Relaxed surfaces of MnNiF6 (R-3)

Miller indices refer to the conventional cell with roughly a = 4.9 Å, c = 13.2 Å. A slab's termination, or an adsorbate's site, needn't be the most stable one. Unless it was free, the lattice is the bulk crystal's, which may come from another functional.

A (01-12) slab (18 F, 3 Mn and 3 Ni atoms, net moment 15 μB), relaxed in r2SCAN+U:
24
Lattice="4.9047 0 0 0 5.2343 0 0 0 24.8099" pbc="T T F"
F 4.298 0.503 7.149
F 0.915 2.164 8.316
F 1.475 4.874 8.332
Mn 0 0.637 8.765
Ni 2.414 3.269 8.926
F 3.45 1.64 9.242
F 4.032 4.331 9.241
F 0.616 0.793 10.51
F 1.74 3.415 10.745
F 3.903 2.615 11.895
F 3.295 5.104 11.92
Ni 0 0.958 12.405
Mn 2.452 3.575 12.405
F 1.61 2.045 12.89
F 1.001 4.535 12.915
F 3.165 3.735 14.065
F 4.289 1.122 14.3
F 1.455 0.275 15.568
F 0.873 2.819 15.569
Ni 2.491 3.88 15.884
Mn 0 1.278 16.045
F 3.43 2.276 16.477
F 3.99 4.985 16.494
F 0.606 1.412 17.661

A (0001) slab (36 F, 6 Mn and 6 Ni atoms, net moment 30 μB), relaxed in r2SCAN+U:
48
Lattice="4.9047 0 0 0 8.4951 0 0 0 27.4865" pbc="T T F"
F 1.664 0.282 8.265
F 3.956 1.396 8.291
F 1.797 2.811 8.299
F 4.083 4.323 8.321
F 1.427 5.508 8.311
F 4.236 6.918 8.278
Mn 4.89 5.503 9.249
Mn 2.462 1.578 9.252
Ni 0.005 8.444 9.263
F 3.182 0.1 10.333
F 0.918 1.47 10.347
F 0.823 6.969 10.343
F 3.258 2.683 10.442
F 0.678 4.288 10.435
F 3.436 5.751 10.424
Ni 2.465 7.038 11.514
Ni 4.894 2.867 11.568
F 4.274 1.337 12.686
F 1.629 3.011 12.694
F 3.941 4.158 12.718
F 1.798 5.58 12.698
F 4.053 7.283 12.698
F 1.466 8.358 12.669
Mn 0 0 13.743
Mn 2.452 4.248 13.743
F 3.438 0.137 14.817
F 0.852 1.212 14.789
F 3.107 2.915 14.789
F 0.964 4.338 14.769
F 3.276 5.484 14.793
F 0.63 7.158 14.8
Ni 0.01 5.628 15.919
Ni 2.439 1.457 15.973
F 1.646 5.812 17.045
F 4.082 1.526 17.143
F 1.469 2.744 17.063
F 4.227 4.207 17.052
F 3.987 7.025 17.14
F 1.723 8.395 17.154
Ni 4.9 0.051 18.224
Mn 0.014 2.992 18.238
Mn 2.442 6.917 18.234
F 0.669 1.577 19.208
F 3.478 2.987 19.176
F 0.821 4.172 19.165
F 3.108 5.684 19.187
F 0.949 7.099 19.196
F 3.241 8.213 19.222
